Relaxed structures: In0.9375Al0.0625As0.6875Sb0.3125/In0.0625Al0.25Ga0.6875As0.1875Sb0.8125 on GaSb(001)

Each layer is strained to the substrate's lattice, and an alloy is one quasirandom cell.

Bulk In0.0625Al0.25Ga0.6875As0.1875Sb0.8125, strained in its (001) plane (4 Al, 3 As, 11 Ga, 1 In and 13 Sb atoms), relaxed in r2SCAN+rVV10:
32
Lattice="8.6394 0 0 0 8.6394 0 0 0 12.0297" pbc="T T T"
In 4.301 4.425 0.64
Ga 0.023 4.317 0.727
Ga 4.224 8.574 0.747
Ga 0.099 8.632 0.831
As 2.172 8.615 2.226
Sb 6.467 8.627 2.22
Sb 2.095 4.324 2.309
Sb 6.55 4.318 2.303
Ga 2.159 2.034 3.672
Ga 2.141 6.587 3.697
Ga 6.484 2.113 3.781
Al 6.493 6.512 3.806
Sb 4.284 2.114 5.246
Sb 0.038 2.109 5.283
Sb 0.043 6.526 5.295
Sb 4.272 6.517 5.264
Al 4.294 4.307 6.743
Ga 4.222 0.005 6.839
Ga 0.023 4.326 6.769
Ga 0.108 8.628 6.871
Sb 2.167 4.329 8.311
Sb 6.47 4.334 8.302
As 2.169 8.629 8.279
Sb 6.481 8.628 8.264
Ga 2.145 2.049 9.676
Ga 6.502 2.125 9.778
Al 2.242 6.607 9.759
Al 6.379 6.524 9.872
Sb 4.287 2.054 11.199
As 4.275 6.628 11.204
Sb 0.039 2.12 11.282
Sb 0.027 6.514 11.282

A superlattice of the two layers (6 Al, 19 As, 17 Ga, 25 In and 29 Sb atoms), relaxed in r2SCAN:
96
Lattice="8.6394 0 0 0 8.6394 0 0 0 36.9271" pbc="T T T"
In 0.04 4.332 0.626
In 4.287 4.308 0.685
In 0.09 8.62 0.898
In 4.217 8.632 0.857
Sb 6.505 4.347 2.343
Sb 2.14 4.331 2.407
As 2.168 8.596 2.501
Sb 6.459 8.602 2.484
In 2.108 2.087 4.019
In 6.546 2.2 4.081
In 2.177 6.515 4.131
In 6.453 6.426 4.198
As 0.023 2.152 5.598
As 0.012 6.486 5.642
Sb 4.308 2.254 5.708
As 4.3 6.38 5.736
In 0 0.021 7.129
In 0.015 4.302 7.116
Al 4.31 4.415 7.229
In 4.323 8.559 7.221
As 2.236 4.319 8.573
As 6.408 4.319 8.573
As 2.133 0.012 8.669
As 6.51 0.012 8.664
In 2.099 6.453 10.095
In 6.548 6.469 10.106
In 2.182 2.196 10.154
In 6.457 2.178 10.166
As 0.011 6.467 11.649
As 4.31 2.146 11.717
As 0.008 2.187 11.651
Sb 4.316 6.491 11.749
In 0.073 8.635 13.143
In 8.622 4.339 13.176
In 4.343 4.212 13.32
In 4.222 0.104 13.375
As 2.065 0.002 14.862
Sb 6.55 0.01 14.875
Sb 2.113 4.332 14.933
Sb 6.531 4.33 15.011
In 2.005 2.054 16.485
In 2.123 6.6 16.544
In 6.649 2.108 16.649
In 6.507 6.556 16.688
Sb 4.277 2.038 18.074
As 4.271 6.645 18.093
As 0.044 6.514 18.197
As 0.066 2.123 18.254
Ga 0.038 4.33 19.486
In 4.308 4.424 19.495
Ga 0.096 8.621 19.582
Ga 4.209 8.571 19.627
As 2.138 8.605 21.03
Sb 6.488 8.617 21.011
Sb 2.077 4.326 21.105
Sb 6.583 4.318 21.09
Ga 2.129 2.028 22.452
Ga 2.118 6.584 22.49
Ga 6.505 2.107 22.555
Al 6.509 6.507 22.587
Sb 4.282 2.113 23.987
Sb 4.273 6.514 24.016
Sb 0.033 2.112 24.074
Sb 0.037 6.522 24.089
Ga 0.024 4.326 25.544
Al 4.295 4.304 25.482
Ga 4.22 0.006 25.579
Ga 0.106 8.628 25.642
Sb 6.462 4.331 27.041
As 2.174 8.625 27.022
Sb 6.472 8.626 27.008
Sb 2.177 4.325 27.052
Ga 2.149 2.045 28.407
Ga 6.497 2.125 28.505
Al 2.243 6.6 28.486
Al 6.372 6.519 28.598
Sb 4.288 2.058 29.917
As 4.273 6.62 29.919
Sb 0.037 2.123 29.995
Sb 0.024 6.508 29.991
In 4.298 4.423 31.384
Ga 0.023 4.318 31.467
Ga 4.228 8.571 31.467
Ga 0.098 8.63 31.555
As 2.182 8.615 32.927
Sb 6.461 8.619 32.932
Sb 2.093 4.32 33.045
Sb 6.548 4.315 33.033
Ga 2.167 2.014 34.385
Ga 2.154 6.602 34.401
Ga 6.474 2.099 34.491
Al 6.484 6.514 34.52
Sb 0.037 2.061 35.957
Sb 4.283 2.092 35.954
Sb 4.272 6.529 35.96
Sb 0.046 6.576 35.957
